Relaxed surfaces of Ta2PdNi5 (P4/mmm)

Miller indices refer to the conventional cell with roughly a = 3.7 Å, c = 7.5 Å. A slab's termination, or an adsorbate's site, needn't be the most stable one. Unless it was free, the lattice is the bulk crystal's, which may come from another functional.

A (112) slab with Pd12Ta4 beyond the crystal's formula (Ni15Pd15Ta10), relaxed in r2SCAN:
40
Lattice="5.2135 0 0 0 9.0604 0 0 0 23.4817" pbc="T T F"
Pd 1.315 1.822 6.849
Pd 3.899 1.822 6.849
Pd 1.304 6.344 7.262
Pd 3.91 6.344 7.262
Pd 0 8.652 7.316
Pd 0 4.018 7.518
Ta 2.607 8.666 7.629
Ta 2.607 4.089 7.775
Ta 0 1.503 9.269
Pd 2.607 1.521 9.523
Ta 0 5.982 9.59
Ni 2.607 6.03 9.597
Ni 1.299 8.258 9.645
Ni 3.915 8.258 9.645
Ni 1.267 3.753 9.768
Ni 3.947 3.753 9.768
Pd 0 0.03 11.741
Ta 2.607 0.03 11.741
Ni 0 4.561 11.741
Ta 2.607 4.561 11.741
Ni 1.278 6.798 11.71
Ni 3.935 6.798 11.71
Ni 1.278 2.323 11.771
Ni 3.935 2.323 11.771
Ni 1.267 5.368 13.714
Ni 3.947 5.368 13.714
Ni 1.299 0.863 13.837
Ni 3.915 0.863 13.837
Ta 0 3.139 13.891
Ni 2.607 3.091 13.884
Pd 2.607 7.6 13.959
Ta 0 7.618 14.213
Ta 2.607 5.032 15.706
Ta 2.607 0.455 15.853
Pd 0 5.103 15.964
Pd 0 0.469 16.166
Pd 1.304 2.777 16.219
Pd 3.91 2.777 16.219
Pd 1.315 7.299 16.633
Pd 3.899 7.299 16.633

A (112) slab with Ni5Pd3 beyond the crystal's formula (Ni50Pd12Ta18), relaxed in r2SCAN:
80
Lattice="9.0604 0 0 0 10.4269 0 0 0 23.4817" pbc="T T F"
Pd 3.057 0.059 7.323
Pd 3.057 5.154 7.323
Pd 3.08 7.82 7.408
Ni 0.682 1.254 7.541
Ni 0.682 3.96 7.541
Ni 7.553 5.218 7.545
Ni 0.694 6.467 7.519
Ni 0.694 9.174 7.519
Ni 7.553 10.423 7.545
Ni 5.364 1.29 7.594
Ta 3.088 2.607 7.58
Ta 7.533 2.607 7.645
Ni 5.364 3.924 7.594
Ni 5.367 6.493 7.604
Ta 7.536 7.82 7.639
Ni 5.367 9.147 7.604
Ta 1.572 5.223 9.527
Ta 1.572 10.417 9.527
Ni 3.815 1.309 9.646
Ni 8.267 1.317 9.648
Pd 1.51 2.607 9.613
Ni 6.042 2.607 9.645
Ni 3.815 3.904 9.646
Ni 8.267 3.896 9.648
Ta 6.067 5.221 9.61
Ni 3.852 6.512 9.635
Ni 8.273 6.514 9.623
Pd 1.545 7.82 9.577
Ni 6.067 7.82 9.628
Ni 3.852 9.128 9.635
Ni 8.273 9.126 9.623
Ta 6.067 10.42 9.61
Pd 0.03 0 11.741
Ni 4.561 0 11.741
Ni 2.329 1.3 11.748
Ni 6.777 1.289 11.749
Ni 2.329 3.913 11.748
Ni 6.777 3.925 11.749
Pd 0.03 5.213 11.741
Ni 4.561 5.213 11.741
Ni 2.344 6.502 11.732
Ni 6.792 6.514 11.734
Ta 0.066 7.82 11.693
Ta 4.561 7.82 11.715
Ni 2.344 9.138 11.732
Ni 6.792 9.127 11.734
Ta 4.56 2.607 11.766
Ta 9.055 2.607 11.789
Ni 5.269 1.299 13.847
Ni 5.269 3.915 13.847
Ni 0.854 6.531 13.834
Ni 5.306 6.523 13.836
Ni 3.079 7.82 13.837
Ni 0.854 9.11 13.834
Ni 5.306 9.118 13.836
Ta 3.054 0.007 13.871
Ni 0.848 1.301 13.859
Ni 3.055 2.607 13.853
Pd 7.576 2.607 13.904
Ni 0.848 3.912 13.859
Ta 3.054 5.206 13.871
Pd 7.611 7.82 13.869
Ta 7.549 0.01 13.954
Ta 7.549 5.204 13.954
Ta 1.585 2.607 15.843
Ta 1.588 7.82 15.836
Ni 1.568 0.004 15.937
Ni 3.754 1.28 15.878
Ni 3.754 3.934 15.878
Ni 1.568 5.209 15.937
Ni 3.757 6.503 15.887
Ni 8.439 6.467 15.941
Ta 6.033 7.82 15.902
Ni 3.757 9.137 15.887
Ni 8.439 9.173 15.941
Ni 8.427 1.253 15.962
Ni 8.427 3.96 15.962
Pd 6.041 2.607 16.074
Pd 6.065 5.272 16.159
Pd 6.065 10.368 16.159

A (112) slab with Ni5Pd3 beyond the crystal's formula (Ni25Pd7Ta8), relaxed in r2SCAN:
40
Lattice="5.2135 0 0 0 9.0604 0 0 0 23.4817" pbc="T T F"
Pd 0 3.027 7.423
Pd 2.607 3.096 7.435
Ni 1.26 0.677 7.54
Ni 3.953 0.677 7.54
Ni 0 7.565 7.545
Ni 1.292 5.376 7.6
Ni 3.922 5.376 7.6
Ta 2.607 7.545 7.649
Pd 2.607 1.541 9.59
Ta 0 1.59 9.564
Ta 0 6.061 9.598
Ni 2.607 6.055 9.631
Ni 1.306 8.276 9.634
Ni 3.908 8.276 9.634
Ni 1.308 3.854 9.666
Ni 3.906 3.854 9.666
Pd 0 0.03 11.741
Ta 2.607 0.03 11.741
Ni 0 4.561 11.741
Ta 2.607 4.561 11.741
Ni 1.297 6.791 11.731
Ni 3.917 6.791 11.731
Ni 1.297 2.33 11.751
Ni 3.917 2.33 11.751
Ni 1.306 0.845 13.847
Ni 3.908 0.845 13.847
Ni 1.308 5.267 13.816
Ni 3.906 5.267 13.816
Ta 0 3.06 13.884
Ni 2.607 3.066 13.851
Ta 0 7.531 13.918
Pd 2.607 7.58 13.891
Ta 2.607 1.576 15.832
Ni 0 1.556 15.936
Ni 1.292 3.745 15.881
Ni 3.922 3.745 15.881
Ni 1.26 8.444 15.942
Ni 3.953 8.444 15.942
Pd 2.607 6.025 16.047
Pd 0 6.094 16.058
